Relaxed structures: Fm-3m RbF(100) on I-4 Cu2ZnSnS4(100)

4 cells of RbF(100) on 1 of Cu2ZnSnS4(100), with [001] along [010]; the film is strained by −3.4% and −3.6% in the plane and +1.7% along its normal. The learned potential PET-MAD placed the film on the substrate, for up to three pairs of terminations. DFT then relaxed up to 6 Å on each side of the interface, with the rest of the substrate held and the rest of the film rigid, and the same atoms of each slab alone.

The interface (18 Cu, 28 F, 28 Rb, 36 S, 9 Sn and 9 Zn atoms), relaxed in r2SCAN+rVV10:
128
Lattice="5.3958 0 0 0 10.7689 0 0 0 60.48" pbc="T T F"
S 1.429 9.623 7.841
S 3.938 6.584 7.906
Sn 2.661 8.156 9.155
Cu 0.255 10.191 9.548
Zn 5.148 5.97 9.605
Cu 2.686 2.675 10.373
S 1.24 1.166 10.699
S 4.138 4.163 10.751
S 1.423 6.748 10.849
S 4.058 9.38 10.829
Cu 2.729 5.372 12.126
Cu 0.019 8.05 12.11
Zn 2.709 10.719 12.124
Sn 0.029 2.676 12.214
S 4.102 6.687 13.426
S 1.262 9.462 13.464
S 3.975 1.28 13.589
S 1.463 4.11 13.56
Cu 0 0 14.852
Cu 2.698 2.692 14.852
Zn 0 5.385 14.852
Sn 2.698 8.077 14.852
S 1.393 1.3 16.123
S 3.968 4.085 16.157
S 4.125 9.469 16.245
S 1.305 6.684 16.28
Zn 2.698 0 17.55
Sn 0 2.692 17.55
Cu 2.698 5.385 17.55
Cu 0 8.077 17.55
S 4.091 6.684 18.821
S 1.428 4.085 18.943
S 1.27 9.469 18.855
S 4.003 1.3 18.978
Cu 0 0 20.248
Cu 2.698 2.692 20.248
Zn 0 5.385 20.248
Sn 2.698 8.077 20.248
S 1.393 1.3 21.518
S 3.968 4.085 21.553
S 4.125 9.469 21.641
S 1.305 6.684 21.675
Zn 2.698 0 22.946
Sn 0 2.692 22.946
Cu 2.698 5.385 22.946
Cu 0 8.077 22.946
S 4.091 6.684 24.216
S 1.428 4.085 24.339
S 1.27 9.469 24.251
S 4.003 1.3 24.373
Cu 0 0 25.644
Cu 2.698 2.692 25.644
Zn 0 5.385 25.644
Sn 2.698 8.077 25.644
S 1.432 1.274 26.917
S 3.93 4.113 26.94
S 4.149 9.455 27.038
S 1.289 6.687 27.076
Sn 5.36 2.666 28.267
Cu 2.653 5.361 28.375
Cu 5.374 8.049 28.41
Zn 2.715 10.719 28.381
S 1.25 4.147 29.747
S 3.965 6.742 29.653
S 1.375 9.364 29.663
S 4.166 1.179 29.821
Cu 2.719 2.687 30.171
Zn 0.254 5.962 30.868
Cu 5.177 10.204 30.892
Sn 2.757 8.161 31.362
S 1.429 6.614 32.584
S 4.04 9.632 32.634
Rb 5.371 2.638 35.511
F 5.381 5.324 35.541
Rb 5.36 8.033 35.514
F 2.673 2.646 35.571
Rb 2.686 5.335 35.581
F 2.662 8.021 35.612
Rb 2.646 10.717 35.576
F 5.348 10.733 35.601
F 5.381 2.645 38.341
Rb 2.683 2.639 38.379
F 2.689 5.33 38.386
Rb 5.386 5.338 38.37
Rb 2.68 8.027 38.39
F 5.378 8.024 38.369
F 2.675 10.72 38.392
Rb 5.372 10.716 38.387
F 2.688 2.637 41.21
Rb 5.386 2.637 41.21
Rb 2.688 5.329 41.21
F 5.386 5.329 41.21
F 2.688 8.021 41.21
Rb 5.386 8.021 41.21
Rb 2.688 10.714 41.21
F 5.386 10.714 41.21
Rb 2.688 2.637 44.052
F 5.386 2.637 44.052
F 2.688 5.329 44.052
Rb 5.386 5.329 44.052
Rb 2.688 8.021 44.052
F 5.386 8.021 44.052
F 2.688 10.714 44.052
Rb 5.386 10.714 44.052
F 2.688 2.637 46.893
Rb 5.386 2.637 46.893
Rb 2.688 5.329 46.893
F 5.386 5.329 46.893
F 2.688 8.021 46.893
Rb 5.386 8.021 46.893
Rb 2.688 10.714 46.893
F 5.386 10.714 46.893
Rb 2.695 2.644 49.73
Rb 5.393 5.337 49.73
Rb 2.695 8.029 49.73
Rb 5.393 10.721 49.73
F 5.391 2.644 49.764
F 2.693 5.337 49.764
F 5.391 8.029 49.764
F 2.693 10.721 49.764
F 2.685 2.637 52.519
F 5.383 5.329 52.519
F 2.685 8.021 52.519
F 5.383 10.714 52.519
Rb 5.384 2.638 52.589
Rb 2.686 5.33 52.589
Rb 5.384 8.022 52.589
Rb 2.686 10.714 52.589

The strained slab of Fm-3m RbF(100) alone (28 F and 28 Rb atoms), relaxed in r2SCAN+rVV10:
56
Lattice="5.3958 0 0 0 10.7689 0 0 0 30.24" pbc="T T F"
Rb 0.004 2.63 6.583
Rb 2.702 5.322 6.583
Rb 0.004 8.014 6.583
Rb 2.702 10.707 6.583
F 2.701 2.629 6.652
F 0.003 5.322 6.652
F 2.701 8.014 6.652
F 0.003 10.706 6.652
F 0.003 2.63 9.412
Rb 2.703 2.63 9.443
Rb 0.005 5.322 9.443
F 2.701 5.322 9.412
F 0.003 8.014 9.412
Rb 2.703 8.014 9.443
Rb 0.005 10.706 9.443
F 2.701 10.707 9.412
Rb 0.006 2.629 12.279
F 2.704 2.629 12.279
F 0.006 5.321 12.279
Rb 2.704 5.321 12.279
Rb 0.006 8.013 12.279
F 2.704 8.013 12.279
F 0.006 10.706 12.279
Rb 2.704 10.706 12.279
F 0.006 2.629 15.12
Rb 2.704 2.629 15.12
Rb 0.006 5.321 15.12
F 2.704 5.321 15.12
F 0.006 8.013 15.12
Rb 2.704 8.013 15.12
Rb 0.006 10.706 15.12
F 2.704 10.706 15.12
Rb 0.006 2.629 17.962
F 2.704 2.629 17.962
F 0.006 5.321 17.962
Rb 2.704 5.321 17.962
Rb 0.006 8.013 17.962
F 2.704 8.013 17.962
F 0.006 10.706 17.962
Rb 2.704 10.706 17.962
F 0.011 2.636 20.833
Rb 2.711 2.636 20.799
Rb 0.013 5.329 20.799
F 2.709 5.328 20.833
F 0.011 8.021 20.833
Rb 2.711 8.021 20.799
Rb 0.013 10.713 20.799
F 2.709 10.713 20.833
F 2.701 2.629 23.588
F 0.003 5.321 23.588
F 2.701 8.013 23.588
F 0.003 10.706 23.588
Rb 0.004 2.629 23.657
Rb 2.702 5.322 23.657
Rb 0.004 8.014 23.657
Rb 2.702 10.706 23.657

The interface (18 Cu, 28 F, 28 Rb, 36 S, 9 Sn and 9 Zn atoms), relaxed in r2SCAN+rVV10:
128
Lattice="5.3958 0 0 0 10.7689 0 0 0 57.6" pbc="T T F"
S 1.843 4.797 6.628
S 3.369 6.274 6.732
Sn 2.123 8.341 7.842
Zn 5.387 5.524 8.018
Cu 2.264 3.329 8.218
Cu 0.347 10.395 8.608
S 1.499 1.409 9.15
S 4.068 4.079 9.303
S 4.008 9.297 9.316
S 1.252 6.74 9.526
Cu 2.706 5.37 10.621
Zn 2.773 10.751 10.614
Sn 0.036 2.68 10.706
Cu 5.345 8.118 10.768
S 4.066 6.667 11.973
S 1.294 9.521 11.983
S 4.011 1.289 12.099
S 1.458 4.083 12.082
Cu 0 0 13.378
Cu 2.698 2.692 13.378
Zn 0 5.385 13.378
Sn 2.698 8.077 13.378
S 1.393 1.3 14.649
S 3.968 4.085 14.684
S 1.305 6.684 14.806
S 4.125 9.469 14.771
Zn 2.698 0 16.076
Sn 0 2.692 16.076
Cu 2.698 5.385 16.076
Cu 0 8.077 16.076
S 4.091 6.684 17.347
S 1.27 9.469 17.381
S 4.003 1.3 17.504
S 1.428 4.085 17.469
Cu 0 0 18.774
Cu 2.698 2.692 18.774
Zn 0 5.385 18.774
Sn 2.698 8.077 18.774
S 1.393 1.3 20.045
S 3.968 4.085 20.079
S 1.305 6.684 20.202
S 4.125 9.469 20.167
Zn 2.698 0 21.472
Sn 0 2.692 21.472
Cu 2.698 5.385 21.472
Cu 0 8.077 21.472
S 4.091 6.684 22.743
S 1.27 9.469 22.777
S 4.003 1.3 22.899
S 1.428 4.085 22.865
Cu 0 0 24.17
Cu 2.698 2.692 24.17
Zn 0 5.385 24.17
Sn 2.698 8.077 24.17
S 1.387 1.282 25.447
S 3.929 4.097 25.473
S 1.312 6.691 25.587
S 4.109 9.509 25.572
Sn 5.348 2.672 26.824
Cu 0.044 8.15 26.849
Cu 2.695 5.432 26.922
Zn 2.602 10.715 26.922
S 4.157 6.754 28.065
S 1.331 4.081 28.2
S 1.439 9.268 28.281
S 3.878 1.39 28.376
Cu 5.195 10.516 28.853
Cu 3.09 3.268 29.295
Zn 0.018 5.495 29.529
Sn 3.3 8.307 29.836
S 1.968 6.202 30.812
S 3.523 4.721 30.855
Rb 0.386 3.102 33.832
Rb 0.413 8.447 33.807
F 3.114 8.465 33.77
F 0.402 0.384 33.851
Rb 3.1 0.387 33.886
F 3.081 3.061 33.998
F 0.366 5.779 34.026
Rb 3.072 5.766 34.05
F 0.409 8.477 36.635
Rb 0.403 0.401 36.691
F 3.101 0.381 36.688
F 0.396 3.084 36.67
Rb 3.106 8.474 36.694
Rb 3.094 3.08 36.752
Rb 0.392 5.775 36.774
F 3.089 5.789 36.792
F 0.401 0.395 39.555
Rb 3.099 0.395 39.555
Rb 0.401 3.087 39.555
F 3.099 3.087 39.555
F 0.401 5.78 39.555
Rb 3.099 5.78 39.555
Rb 0.401 8.472 39.555
F 3.099 8.472 39.555
Rb 0.401 0.395 42.397
F 3.099 0.395 42.397
F 0.401 3.087 42.397
Rb 3.099 3.087 42.397
Rb 0.401 5.78 42.397
F 3.099 5.78 42.397
F 0.401 8.472 42.397
Rb 3.099 8.472 42.397
F 0.401 0.395 45.238
Rb 3.099 0.395 45.238
Rb 0.401 3.087 45.238
F 3.099 3.087 45.238
F 0.401 5.78 45.238
Rb 3.099 5.78 45.238
Rb 0.401 8.472 45.238
F 3.099 8.472 45.238
Rb 0.408 0.403 48.075
F 3.104 0.402 48.109
F 0.406 3.095 48.109
Rb 3.106 3.095 48.075
Rb 0.408 5.787 48.075
F 3.104 5.787 48.109
F 0.406 8.479 48.109
Rb 3.106 8.479 48.075
F 0.398 0.395 50.864
Rb 3.097 0.396 50.934
Rb 0.399 3.088 50.934
F 3.096 3.087 50.864
F 0.398 5.78 50.864
Rb 3.097 5.78 50.934
Rb 0.399 8.472 50.934
F 3.096 8.472 50.864
